Relaxed point defects in BeZnO2 (Pna21)

Each is one defect in a periodic cell, named by the atoms that it adds and removes. Nearby atoms may have rearranged, and its site needn't be the most stable one. Unless it was free, the lattice is the bulk crystal's, which may come from another functional.

F in place of one O atom (Be32FO63Zn32, charge +1), loosely relaxed in r2SCAN:
128
Lattice="0 5.9657 -9.5635 0 -5.9657 -9.5635 -10.0914 5.9657 0" pbc="T T T"
O -9.813 6.521 -17.495
O -7.008 5.046 -17.176
Zn -3.008 0.714 -16.756
Zn -5.501 2.256 -16.752
Be -0.352 -0.769 -16.735
Be -7.925 3.731 -16.735
O -0.254 -0.568 -15.098
O -7.829 3.555 -15.095
O -2.777 3.557 -15.101
O -5.299 5.396 -15.104
O -3.074 0.922 -14.789
O -5.6 2.069 -14.783
O -0.547 2.077 -14.781
O -8.123 6.886 -14.781
Zn -2.072 -0.734 -14.365
Zn -9.637 3.716 -14.354
Zn -4.595 3.718 -14.36
Zn -7.108 5.234 -14.364
Be -4.686 0.75 -14.349
Be -7.204 2.241 -14.345
Be -2.176 2.245 -14.335
Be -9.719 6.706 -14.337
O -4.789 0.57 -12.715
O -7.308 2.413 -12.707
O -2.261 2.414 -12.708
O -9.831 6.537 -12.708
O -4.793 6.536 -12.715
O -1.967 -0.917 -12.392
O -9.543 3.888 -12.36
O -4.486 3.901 -12.39
O -7.013 5.05 -12.393
O -1.961 5.049 -12.388
Zn -0.472 -3.754 -12.01
Be -2.888 -2.237 -11.961
Be -5.402 -0.744 -11.956
Be -0.373 -0.732 -11.97
Zn -8.014 0.734 -11.972
Zn -2.979 0.735 -11.976
Zn -5.491 2.247 -11.973
Zn -0.455 2.249 -11.963
Be -7.907 3.73 -11.967
Be -2.881 3.73 -11.953
Be -5.403 5.22 -11.959
Zn -8.014 6.703 -11.973
O -2.777 -2.416 -10.322
O -5.3 -0.567 -10.321
O -0.269 -0.564 -10.312
O -7.811 3.561 -10.31
O -2.774 3.552 -10.317
O -5.297 5.399 -10.322
O -0.25 5.394 -10.317
O -7.825 9.518 -10.319
O -0.56 -3.914 -9.995
O -8.12 0.927 -10
O -3.08 0.921 -10.001
O -5.604 2.068 -9.997
O -0.552 2.062 -9.992
O -8.129 6.883 -9.998
O -3.079 6.884 -9.998
O -5.602 8.033 -10.003
Zn -9.66 3.688 -9.814
Be -2.177 -3.731 -9.569
Zn -4.597 -2.248 -9.584
Zn -7.112 -0.733 -9.585
Zn -2.093 -0.732 -9.591
Be -9.716 0.733 -9.571
Be -4.687 0.748 -9.571
Be -7.2 2.237 -9.563
Be -2.161 2.237 -9.565
Zn -4.588 3.719 -9.588
Zn -7.101 5.248 -9.588
Zn -2.066 5.232 -9.585
Be -9.73 6.716 -9.563
Be -4.688 6.716 -9.57
Be -7.207 8.205 -9.567
Zn -9.633 9.68 -9.58
O -2.265 -3.551 -7.926
O -4.79 0.564 -7.934
O -7.316 2.421 -7.918
O -2.265 2.411 -7.926
O -9.828 6.529 -7.92
O -4.801 6.538 -7.933
O -7.31 8.383 -7.929
O -4.483 -2.066 -7.609
O -1.959 -0.915 -7.612
F -9.542 3.914 -7.616
O -4.489 3.902 -7.613
O -7.014 5.049 -7.609
O -1.961 5.055 -7.609
O -9.532 9.86 -7.606
Be -2.889 -2.233 -7.169
Be -5.403 -0.751 -7.176
Zn -8.005 0.723 -7.182
Zn -2.992 0.742 -7.192
Zn -5.468 2.238 -7.194
Zn -0.458 2.264 -7.186
Be -2.879 3.73 -7.174
Be -5.394 5.223 -7.173
Zn -8.006 6.718 -7.186
Zn -0.554 -3.879 -7.141
Be -0.447 -0.624 -7.139
Be -7.765 3.72 -7.131
O -0.255 -0.581 -5.55
O -7.831 3.56 -5.545
O -2.776 3.553 -5.539
O -5.3 5.395 -5.54
O -3.077 0.914 -5.226
O -5.603 2.07 -5.226
O -0.553 2.06 -5.214
O -8.122 6.883 -5.22
Zn -2.079 -0.733 -4.787
Be -4.687 0.746 -4.785
Be -7.204 2.231 -4.781
Be -2.168 2.235 -4.786
Zn -9.635 3.72 -4.774
Zn -4.588 3.717 -4.798
Zn -7.101 5.246 -4.785
Be -9.722 6.711 -4.785
O -7.311 2.415 -3.152
O -9.824 6.519 -3.154
O -2.277 2.407 -3.148
O -9.534 3.895 -2.823
O -4.491 3.902 -2.828
O -7.011 5.047 -2.827
Be -0.356 -0.752 -2.387
Zn -2.99 0.725 -2.406
Zn -5.498 2.25 -2.411
Be -7.923 3.727 -2.389

F in place of one O atom (Be32FO63Zn32, charge +1), relaxed in HSE06:
128
Lattice="0 5.9657 -9.5635 0 -5.9657 -9.5635 -10.0914 5.9657 0" pbc="T T T"
O -9.815 6.519 -17.5
O -7.003 5.041 -17.171
Zn -3.016 0.715 -16.758
Zn -5.504 2.26 -16.754
Be -0.348 -0.766 -16.736
Be -7.921 3.729 -16.735
O -0.246 -0.567 -15.101
O -7.822 3.552 -15.099
O -2.77 3.555 -15.104
O -5.294 5.397 -15.107
O -3.078 0.924 -14.784
O -5.605 2.065 -14.78
O -0.547 2.075 -14.779
O -8.124 6.886 -14.776
Zn -2.064 -0.731 -14.367
Zn -9.628 3.715 -14.354
Zn -4.587 3.715 -14.362
Zn -7.101 5.231 -14.363
Be -4.688 0.751 -14.349
Be -7.208 2.238 -14.346
Be -2.175 2.242 -14.339
Be -9.72 6.706 -14.338
O -4.795 0.569 -12.717
O -7.314 2.413 -12.711
O -2.266 2.415 -12.713
O -9.837 6.536 -12.711
O -4.798 6.535 -12.718
O -1.963 -0.918 -12.389
O -9.538 3.892 -12.358
O -4.482 3.902 -12.387
O -7.009 5.048 -12.387
O -1.96 5.049 -12.38
Zn -0.48 -3.751 -12.013
Be -2.884 -2.236 -11.961
Be -5.399 -0.747 -11.957
Be -0.37 -0.734 -11.969
Zn -8.02 0.731 -11.969
Zn -2.987 0.735 -11.977
Zn -0.463 2.247 -11.958
Zn -5.499 2.251 -11.973
Be -7.904 3.73 -11.968
Be -2.878 3.73 -11.954
Be -5.4 5.219 -11.96
Zn -8.024 6.703 -11.97
O -2.771 -2.414 -10.323
O -5.294 -0.568 -10.325
O -0.265 -0.557 -10.315
O -7.803 3.558 -10.314
O -2.769 3.552 -10.322
O -5.293 5.398 -10.326
O -0.244 5.395 -10.321
O -7.817 9.516 -10.321
O -0.563 -3.916 -9.997
O -8.122 0.926 -9.993
O -3.086 0.926 -9.999
O -5.605 2.067 -9.993
O -0.558 2.062 -9.986
O -8.134 6.885 -9.99
O -3.082 6.885 -9.993
O -5.607 8.029 -10.001
Zn -9.657 3.686 -9.824
Be -2.178 -3.732 -9.574
Zn -4.59 -2.253 -9.588
Zn -7.103 -0.735 -9.585
Zn -2.088 -0.724 -9.591
Be -9.719 0.735 -9.573
Be -4.69 0.747 -9.573
Be -7.2 2.235 -9.566
Be -2.166 2.238 -9.564
Zn -4.579 3.718 -9.589
Zn -2.058 5.232 -9.586
Zn -7.098 5.25 -9.591
Be -9.735 6.72 -9.562
Be -4.691 6.716 -9.572
Be -7.209 8.204 -9.565
Zn -9.626 9.679 -9.582
O -2.274 -3.548 -7.933
O -4.796 0.563 -7.938
O -7.316 2.42 -7.921
O -2.269 2.414 -7.928
O -9.839 6.528 -7.92
O -4.808 6.537 -7.937
O -7.316 8.379 -7.93
O -4.479 -2.063 -7.61
O -1.962 -0.912 -7.607
F -9.544 3.905 -7.621
O -4.484 3.905 -7.609
O -7.01 5.048 -7.607
O -1.956 5.053 -7.605
O -9.527 9.864 -7.604
Be -2.888 -2.233 -7.169
Be -5.4 -0.752 -7.176
Zn -8.005 0.719 -7.181
Zn -3 0.745 -7.188
Zn -5.474 2.24 -7.195
Zn -0.462 2.269 -7.184
Be -2.876 3.733 -7.175
Be -5.391 5.223 -7.174
Zn -8.02 6.712 -7.18
Zn -0.559 -3.879 -7.146
Be -0.452 -0.623 -7.137
Be -7.753 3.718 -7.13
O -0.256 -0.576 -5.551
O -7.822 3.56 -5.547
O -2.772 3.553 -5.543
O -5.294 5.397 -5.544
O -3.082 0.917 -5.218
O -5.607 2.067 -5.222
O -0.557 2.061 -5.208
O -8.128 6.882 -5.213
Zn -2.077 -0.731 -4.78
Be -4.691 0.746 -4.786
Be -7.206 2.23 -4.779
Be -2.172 2.236 -4.787
Zn -9.627 3.72 -4.775
Zn -4.581 3.715 -4.798
Zn -7.095 5.247 -4.782
Be -9.727 6.713 -4.784
O -7.317 2.417 -3.153
O -2.283 2.41 -3.152
O -9.83 6.518 -3.155
O -9.531 3.896 -2.819
O -4.485 3.903 -2.825
O -7.007 5.045 -2.82
Be -0.354 -0.754 -2.388
Zn -2.996 0.727 -2.405
Zn -5.504 2.253 -2.413
Be -7.921 3.728 -2.388

F in place of one O atom (Be32FO63Zn32, atomic moments summing to 0.5 μB), loosely relaxed in HSE06:
128
Lattice="0 5.9657 -9.5635 0 -5.9657 -9.5635 -10.0914 5.9657 0" pbc="T T T"
O -9.816 6.512 -17.502
O -7.002 5.041 -17.168
Zn -3.013 0.717 -16.76
Zn -5.505 2.261 -16.753
Be -0.349 -0.769 -16.737
Be -7.921 3.73 -16.736
O -0.244 -0.569 -15.103
O -7.82 3.55 -15.101
O -2.77 3.554 -15.105
O -5.293 5.4 -15.109
O -3.083 0.924 -14.782
O -5.606 2.064 -14.777
O -0.553 2.067 -14.773
O -8.126 6.889 -14.772
Zn -2.065 -0.731 -14.371
Zn -9.628 3.712 -14.353
Zn -4.588 3.716 -14.361
Zn -7.101 5.232 -14.364
Be -4.691 0.75 -14.349
Be -7.209 2.238 -14.348
Be -2.179 2.24 -14.339
Be -9.721 6.704 -14.339
O -4.797 0.568 -12.718
O -7.313 2.416 -12.715
O -2.269 2.417 -12.715
O -9.84 6.534 -12.714
O -4.8 6.532 -12.719
O -1.963 -0.92 -12.389
O -9.536 3.894 -12.357
O -4.481 3.906 -12.385
O -7.007 5.045 -12.386
O -1.957 5.045 -12.381
Zn -0.481 -3.752 -12.014
Be -2.883 -2.236 -11.963
Be -5.399 -0.745 -11.957
Be -0.371 -0.733 -11.971
Zn -8.02 0.732 -11.973
Zn -2.989 0.733 -11.975
Zn -0.464 2.248 -11.957
Zn -5.5 2.251 -11.972
Be -7.902 3.729 -11.969
Be -2.878 3.73 -11.955
Be -5.4 5.219 -11.959
Zn -8.023 6.702 -11.972
O -2.768 -2.417 -10.327
O -5.292 -0.565 -10.326
O -0.261 -0.553 -10.321
O -7.8 3.557 -10.319
O -2.768 3.551 -10.324
O -5.294 5.401 -10.327
O -0.239 5.394 -10.323
O -7.814 9.516 -10.323
O -0.565 -3.92 -9.994
O -8.126 0.927 -9.996
O -3.086 0.926 -9.996
O -5.608 2.064 -9.99
O -0.56 2.06 -9.983
O -8.134 6.889 -9.992
O -3.087 6.888 -9.991
O -5.607 8.028 -10
Zn -9.655 3.685 -9.823
Be -2.177 -3.732 -9.573
Zn -4.588 -2.253 -9.588
Zn -7.101 -0.732 -9.583
Zn -2.083 -0.726 -9.59
Be -9.721 0.734 -9.573
Be -4.69 0.749 -9.571
Be -7.204 2.235 -9.566
Be -2.167 2.239 -9.564
Zn -4.582 3.719 -9.588
Zn -2.057 5.235 -9.585
Zn -7.101 5.25 -9.588
Be -9.733 6.721 -9.564
Be -4.694 6.714 -9.571
Be -7.208 8.206 -9.568
Zn -9.623 9.677 -9.582
O -2.275 -3.545 -7.935
O -4.797 0.563 -7.938
O -7.323 2.426 -7.926
O -2.271 2.416 -7.931
O -9.836 6.527 -7.924
O -4.811 6.538 -7.938
O -7.316 8.384 -7.934
O -4.476 -2.058 -7.607
O -1.951 -0.918 -7.604
F -9.52 3.912 -7.605
O -4.484 3.91 -7.608
O -7.009 5.048 -7.603
O -1.956 5.049 -7.604
O -9.526 9.865 -7.602
Zn -0.551 -3.87 -7.154
Be -2.884 -2.233 -7.169
Be -5.399 -0.749 -7.176
Zn -8.009 0.722 -7.182
Zn -2.998 0.743 -7.187
Zn -5.48 2.246 -7.195
Zn -0.463 2.267 -7.186
Be -2.878 3.732 -7.176
Be -5.393 5.224 -7.174
Zn -8.016 6.715 -7.181
Be -0.444 -0.622 -7.135
Be -7.774 3.723 -7.136
O -0.25 -0.573 -5.551
O -2.77 3.55 -5.545
O -7.823 3.555 -5.549
O -5.295 5.4 -5.545
O -3.084 0.919 -5.216
O -5.607 2.065 -5.219
O -0.558 2.057 -5.207
O -8.128 6.885 -5.211
Zn -2.074 -0.73 -4.783
Be -4.691 0.747 -4.785
Be -7.206 2.232 -4.78
Be -2.172 2.235 -4.789
Zn -9.631 3.715 -4.776
Zn -4.581 3.716 -4.8
Zn -7.098 5.242 -4.786
Be -9.725 6.713 -4.783
O -7.318 2.418 -3.154
O -2.286 2.412 -3.157
O -9.83 6.514 -3.157
O -9.529 3.896 -2.818
O -4.484 3.908 -2.824
O -7.006 5.043 -2.82
Be -0.352 -0.756 -2.388
Zn -2.995 0.727 -2.404
Zn -5.504 2.254 -2.414
Be -7.921 3.728 -2.389
